Relaxed structures: Hg5STe4

Biaxial strain was applied to Hg5STe4 in the (010) plane. Positive strain is tensile. Indices refer to the conventional cell of the ordered crystal (Imm2). On the cubic axes of the simpler crystal in which S and Te aren't told apart, (010) is of the type {110}. The atoms and the rest of the lattice relaxed, so that the only stress is the imposed one.

Hg5STe4 (Imm2), relaxed in r2SCAN (VASP):
{"group": "Imm2", "cell": {"a": 4.571, "b": 22.859, "c": 6.411}, "sites": [["Hg", "2a", 0, 0, 0.0056], ["Hg", "4d", 0, 0.2033, 0.0528], ["Hg", "4d", 0, 0.4107, 0.0451], ["S", "2b", 0, 0.5, 0.2923], ["Te", "4d", 0, 0.0965, 0.2857], ["Te", "4d", 0, 0.3056, 0.2924]]}

Hg5STe4 (Imm2), relaxed in GAM (VASP):
{"group": "Imm2", "cell": {"a": 4.732, "b": 23.656, "c": 6.621}, "sites": [["Hg", "2a", 0, 0, 0.0139], ["Hg", "4d", 0, 0.2029, 0.0477], ["Hg", "4d", 0, 0.4115, 0.0469], ["S", "2b", 0, 0.5, 0.2916], ["Te", "4d", 0, 0.0969, 0.2874], ["Te", "4d", 0, 0.305, 0.2902]]}

Hg5STe4 (Imm2), +1% biaxial strain in the (010) plane, relaxed in r2SCAN (VASP):
{"group": "Imm2", "cell": {"a": 4.617, "b": 22.659, "c": 6.475}, "sites": [["Hg", "2a", 0, 0, 0.0032], ["Hg", "4d", 0, 0.203, 0.0509], ["Hg", "4d", 0, 0.4104, 0.0435], ["S", "2b", 0, 0.5, 0.2928], ["Te", "4d", 0, 0.0963, 0.2879], ["Te", "4d", 0, 0.3055, 0.2946]]}

Hg5STe4 (Imm2), +1% biaxial strain in the (010) plane, relaxed in PBEsol (Quantum ESPRESSO):
{"group": "Imm2", "cell": {"a": 4.58, "b": 22.469, "c": 6.423}, "sites": [["Hg", "2a", 0, 0, 0.0004], ["Hg", "4d", 0, 0.2023, 0.0508], ["Hg", "4d", 0, 0.4104, 0.045], ["S", "2b", 0, 0.5, 0.2931], ["Te", "4d", 0, 0.0959, 0.2882], ["Te", "4d", 0, 0.3053, 0.2942]]}

Hg5STe4 (Imm2), +1% biaxial strain in the (010) plane, relaxed in GAM (VASP):
{"group": "Imm2", "cell": {"a": 4.78, "b": 23.481, "c": 6.688}, "sites": [["Hg", "2a", 0, 0, 0.0121], ["Hg", "4d", 0, 0.2024, 0.0466], ["Hg", "4d", 0, 0.411, 0.0465], ["S", "2b", 0, 0.5, 0.2909], ["Te", "4d", 0, 0.0967, 0.2888], ["Te", "4d", 0, 0.3047, 0.2916]]}

Hg5STe4 (Imm2), +2% biaxial strain in the (010) plane, relaxed in r2SCAN (VASP):
{"group": "Imm2", "cell": {"a": 4.663, "b": 22.466, "c": 6.539}, "sites": [["Hg", "2a", 0, 0, 0.0016], ["Hg", "4d", 0, 0.2027, 0.0489], ["Hg", "4d", 0, 0.4101, 0.0422], ["S", "2b", 0, 0.5, 0.2933], ["Te", "4d", 0, 0.0961, 0.29], ["Te", "4d", 0, 0.3052, 0.2965]]}

Hg5STe4 (Imm2), +2% biaxial strain in the (010) plane, relaxed in PBEsol (Quantum ESPRESSO):
{"group": "Imm2", "cell": {"a": 4.625, "b": 22.268, "c": 6.487}, "sites": [["Hg", "2a", 0, 0, 0.0016], ["Hg", "4d", 0, 0.202, 0.9512], ["Hg", "4d", 0, 0.4101, 0.9565], ["S", "2b", 0, 0.5, 0.7064], ["Te", "4d", 0, 0.0957, 0.7096], ["Te", "4d", 0, 0.3051, 0.7037]]}

Hg5STe4 (Imm2), +2% biaxial strain in the (010) plane, relaxed in GAM (VASP):
{"group": "Imm2", "cell": {"a": 4.827, "b": 23.322, "c": 6.754}, "sites": [["Hg", "2a", 0, 0, 0.9886], ["Hg", "4d", 0, 0.2021, 0.9546], ["Hg", "4d", 0, 0.4106, 0.9538], ["S", "2b", 0, 0.5, 0.7098], ["Te", "4d", 0, 0.0967, 0.7101], ["Te", "4d", 0, 0.3045, 0.7073]]}

Hg5STe4 (Imm2), +3% biaxial strain in the (010) plane, relaxed in r2SCAN (VASP):
{"group": "Imm2", "cell": {"a": 4.708, "b": 22.283, "c": 6.603}, "sites": [["Hg", "2a", 0, 0, 0.0007], ["Hg", "4d", 0, 0.2024, 0.0467], ["Hg", "4d", 0, 0.4098, 0.0411], ["S", "2b", 0, 0.5, 0.2938], ["Te", "4d", 0, 0.096, 0.2919], ["Te", "4d", 0, 0.305, 0.2981]]}

Hg5STe4 (Imm2), +3% biaxial strain in the (010) plane, relaxed in PBEsol (Quantum ESPRESSO):
{"group": "Imm2", "cell": {"a": 4.671, "b": 22.08, "c": 6.55}, "sites": [["Hg", "2a", 0, 0, 0.0028], ["Hg", "4d", 0, 0.2017, 0.9533], ["Hg", "4d", 0, 0.4098, 0.9579], ["S", "2b", 0, 0.5, 0.7059], ["Te", "4d", 0, 0.0955, 0.7077], ["Te", "4d", 0, 0.3049, 0.7019]]}

Hg5STe4 (Imm2), +3% biaxial strain in the (010) plane, relaxed in GAM (VASP):
{"group": "Imm2", "cell": {"a": 4.875, "b": 23.171, "c": 6.82}, "sites": [["Hg", "2a", 0, 0, 0.0112], ["Hg", "4d", 0, 0.2017, 0.0439], ["Hg", "4d", 0, 0.4103, 0.0462], ["S", "2b", 0, 0.5, 0.2895], ["Te", "4d", 0, 0.0966, 0.2909], ["Te", "4d", 0, 0.3042, 0.2936]]}

Hg5STe4 (Imm2), +3% biaxial strain in the (010) plane, other dimensions held, relaxed in r2SCAN (VASP):
{"group": "Imm2", "cell": {"a": 4.708, "b": 22.86, "c": 6.603}, "sites": [["Hg", "2a", 0, 0, 0.0069], ["Hg", "4d", 0, 0.2021, 0.0475], ["Hg", "4d", 0, 0.4101, 0.0448], ["S", "2b", 0, 0.5, 0.2913], ["Te", "4d", 0, 0.0964, 0.2896], ["Te", "4d", 0, 0.3046, 0.2939]]}

Hg5STe4 (Imm2), +3% biaxial strain in the (010) plane, other dimensions held, relaxed in PBEsol (Quantum ESPRESSO):
{"group": "Imm2", "cell": {"a": 4.671, "b": 22.674, "c": 6.55}, "sites": [["Hg", "2a", 0, 0, 0.9959], ["Hg", "4d", 0, 0.2015, 0.9525], ["Hg", "4d", 0, 0.41, 0.9542], ["S", "2b", 0, 0.5, 0.7087], ["Te", "4d", 0, 0.0961, 0.71], ["Te", "4d", 0, 0.3045, 0.7061]]}

Hg5STe4 (Imm2), +3% biaxial strain in the (010) plane, other dimensions held, relaxed in GAM (VASP):
{"group": "Imm2", "cell": {"a": 4.875, "b": 23.66, "c": 6.82}, "sites": [["Hg", "2a", 0, 0, 0.0164], ["Hg", "4d", 0, 0.202, 0.044], ["Hg", "4d", 0, 0.411, 0.0478], ["S", "2b", 0, 0.5, 0.2885], ["Te", "4d", 0, 0.0969, 0.2895], ["Te", "4d", 0, 0.3042, 0.2911]]}
